Relaxed structures from a DFT study of Hf(NH2) adsorbed on Hf/N-terminated HfN(100)

They can include metastable forms and reference structures, such as a clean host or a free molecule. Learned potentials proposed many of the starting structures, and made any amorphous part.

A slab (H2Hf41N41, net moment 0.8 μB), relaxed in rev-vdW-DF2 with the first 40 atoms held:
84
Lattice="10.1277 0 0 0 10.1277 0 0 0 25" pbc="T T F"
N 0.01 0 6
Hf 5.074 0 6
N 3.048 1.013 6
Hf 8.112 1.013 6
Hf 1.023 2.026 6
N 6.087 2.026 6
Hf 4.061 3.038 6
N 9.125 3.038 6
N 2.035 4.051 6
Hf 7.099 4.051 6
Hf 0.01 5.064 6
N 5.074 5.064 6
Hf 3.048 6.077 6
N 8.112 6.077 6
N 1.023 7.089 6
Hf 6.087 7.089 6
N 4.061 8.102 6
Hf 9.125 8.102 6
Hf 2.035 9.115 6
N 7.099 9.115 6
Hf 0.01 0 8.265
N 5.074 0 8.265
Hf 3.048 1.013 8.265
N 8.112 1.013 8.265
N 1.023 2.026 8.265
Hf 6.087 2.026 8.265
N 4.061 3.038 8.265
Hf 9.125 3.038 8.265
Hf 2.035 4.051 8.265
N 7.099 4.051 8.265
N 0.01 5.064 8.265
Hf 5.074 5.064 8.265
N 3.048 6.077 8.265
Hf 8.112 6.077 8.265
Hf 1.023 7.089 8.265
N 6.087 7.089 8.265
Hf 4.061 8.102 8.265
N 9.125 8.102 8.265
N 2.035 9.115 8.265
Hf 7.099 9.115 8.265
Hf 8.092 1.009 10.52
Hf 1.035 2.02 10.519
Hf 4.068 3.016 10.518
Hf 7.095 4.039 10.523
Hf 0.007 5.065 10.522
Hf 3.056 6.096 10.521
Hf 6.078 7.116 10.526
N 4.062 8.097 10.549
Hf 9.114 8.11 10.521
Hf 2.063 9.12 10.527
N 0.014 0.001 10.564
N 3.049 1.012 10.574
N 6.084 2.022 10.569
N 9.128 3.033 10.557
N 2.041 4.056 10.556
N 5.073 5.065 10.558
N 8.104 6.079 10.557
N 1.021 7.096 10.553
N 7.101 9.12 10.574
Hf 5.072 10.126 10.63
Hf 0.013 0.005 12.707
Hf 9.134 3.048 12.706
Hf 2.027 4.065 12.7
Hf 5.076 5.064 12.7
Hf 8.121 6.067 12.706
Hf 1.011 7.084 12.697
N 5.078 0.006 12.81
Hf 3.019 1.043 12.814
N 8.159 1.03 12.786
Hf 6.113 2.074 12.799
N 4.045 3.086 12.784
N 7.107 4.067 12.845
N 0.011 5.069 12.848
N 3.04 6.06 12.822
N 6.1 7.059 12.805
Hf 4.041 8.07 12.835
N 2.004 9.106 12.806
Hf 7.14 9.101 12.815
N 1.019 2.033 12.853
N 9.134 8.104 12.854
Hf 5.084 0.014 14.886
N 4.125 8.238 15.139
H 4.671 7.48 15.569
H 3.186 8.237 15.558

A slab (H2Hf41N41, net moment 1.5 μB), relaxed in rev-vdW-DF2 with the first 40 atoms held:
84
Lattice="10.1277 0 0 0 10.1277 0 0 0 25" pbc="T T F"
N 0.01 0 6
Hf 5.074 0 6
N 3.048 1.013 6
Hf 8.112 1.013 6
Hf 1.023 2.026 6
N 6.087 2.026 6
Hf 4.061 3.038 6
N 9.125 3.038 6
N 2.035 4.051 6
Hf 7.099 4.051 6
Hf 0.01 5.064 6
N 5.074 5.064 6
Hf 3.048 6.077 6
N 8.112 6.077 6
N 1.023 7.089 6
Hf 6.087 7.089 6
N 4.061 8.102 6
Hf 9.125 8.102 6
Hf 2.035 9.115 6
N 7.099 9.115 6
Hf 0.01 0 8.265
N 5.074 0 8.265
Hf 3.048 1.013 8.265
N 8.112 1.013 8.265
N 1.023 2.026 8.265
Hf 6.087 2.026 8.265
N 4.061 3.038 8.265
Hf 9.125 3.038 8.265
Hf 2.035 4.051 8.265
N 7.099 4.051 8.265
N 0.01 5.064 8.265
Hf 5.074 5.064 8.265
N 3.048 6.077 8.265
Hf 8.112 6.077 8.265
Hf 1.023 7.089 8.265
N 6.087 7.089 8.265
Hf 4.061 8.102 8.265
N 9.125 8.102 8.265
N 2.035 9.115 8.265
Hf 7.099 9.115 8.265
Hf 5.069 0.018 10.52
Hf 8.101 1.014 10.523
Hf 1.042 2.029 10.519
Hf 7.08 4.047 10.519
Hf 0.021 5.062 10.523
Hf 3.053 6.058 10.52
Hf 6.085 7.078 10.523
Hf 9.125 8.102 10.529
Hf 2.037 9.126 10.523
N 0.009 0.007 10.555
N 3.052 1.014 10.576
N 6.085 2.029 10.576
Hf 4.061 3.038 10.604
N 9.125 3.038 10.56
N 2.038 4.048 10.576
N 5.071 5.062 10.576
N 8.113 6.07 10.555
N 1.029 7.091 10.554
N 4.061 8.102 10.562
N 7.093 9.113 10.555
Hf 9.125 3.038 12.706
Hf 8.122 6.085 12.706
Hf 1.015 7.099 12.705
Hf 4.061 8.102 12.707
Hf 7.107 9.105 12.705
Hf 0 10.12 12.706
Hf 3.032 0.987 12.807
N 0.985 2.013 12.79
Hf 6.119 2.006 12.801
N 4.061 3.039 12.774
Hf 2.003 4.071 12.8
N 7.137 4.064 12.79
Hf 5.09 5.089 12.807
N 3.034 6.115 12.791
N 5.088 10.09 12.791
N 8.118 1.011 12.856
N 0.004 5.066 12.856
N 6.088 7.094 12.855
N 9.125 8.102 12.857
N 2.034 9.11 12.855
Hf 4.062 3.036 14.983
N 4.064 3.019 17.038
H 3.684 2.286 17.642
H 4.445 3.741 17.655
